Relaxed crystal structures

Li2CO3 (P63/mcm), relaxed in PBE0:
{"group": "P6_3/mcm", "cell": {"a": 4.587, "c": 5.32}, "sites": [["Li", "4d", "1/3", "2/3", 0], ["C", "2a", 0, 0, 0.25], ["O", "6g", 0.2799, 0, 0.25]]}

Li2CO3 (C2/c), relaxed in PBE0:
{"group": "C2/c", "cell": {"a": 8.288, "b": 4.961, "c": 6.244, "beta": 114.14}, "sites": [["Li", "8f", 0.1982, 0.4484, 0.8387], ["C", "4e", 0, 0.0659, 0.25], ["O", "4e", 0, 0.3212, 0.25], ["O", "8f", 0.1468, 0.936, 0.3143]]}

Li2CO3 (C2221), relaxed in PBE0:
{"group": "C222_1", "cell": {"a": 8.197, "b": 4.965, "c": 5.844}, "sites": [["Li", "8c", 0.167, 0.3002, 0.3474], ["C", "4b", 0, 0.814, 0.25], ["O", "4b", 0, 0.069, 0.25], ["O", "8c", 0.1312, 0.6842, 0.3009]]}

Li2CO3 (P3121), relaxed in PBE0:
{"group": "P3_121", "cell": {"a": 4.861, "c": 8.554}, "sites": [["Li", "6c", 0.1649, 0.3572, 0.3805], ["C", "3a", 0.5008, 0, "1/3"], ["O", "3a", 0.7614, 0, "1/3"], ["O", "6c", 0.4898, 0.242, 0.3866]]}

Na2SiO3 (Cmc21), relaxed in PBE0:
{"group": "Cmc2_1", "cell": {"a": 10.528, "b": 6.088, "c": 4.816}, "sites": [["Na", "8b", 0.1655, 0.3392, 0], ["Si", "4a", 0, 0.1576, 0.5368], ["O", "8b", 0.1294, 0.2878, 0.4813], ["O", "4a", 0, 0.0842, 0.8732]]}

Li2CO3 (Cmc21), relaxed in PBE0:
{"group": "Cmc2_1", "cell": {"a": 8.401, "b": 4.908, "c": 5.529}, "sites": [["Li", "8b", 0.1672, 0.6655, 0.5], ["C", "4a", 0, 0.168, 0.3958], ["O", "8b", 0.1323, 0.3005, 0.3786], ["O", "4a", 0, 0.9126, 0.4228]]}

Li2CO3 (P61), relaxed in PBE0:
{"group": "P6_1", "cell": {"a": 4.918, "c": 16.13}, "sites": [["Li", "6a", -0.0051, 0.3286, 0.0847], ["Li", "6a", 0.6578, 0.6653, 0.0778], ["C", "6a", 0.3271, -0.0012, 0.0515], ["O", "6a", 0.0785, 0.7451, 0.0679], ["O", "6a", 0.5905, 0.0048, 0.0423], ["O", "6a", 0.3196, 0.2557, 0.0417]]}
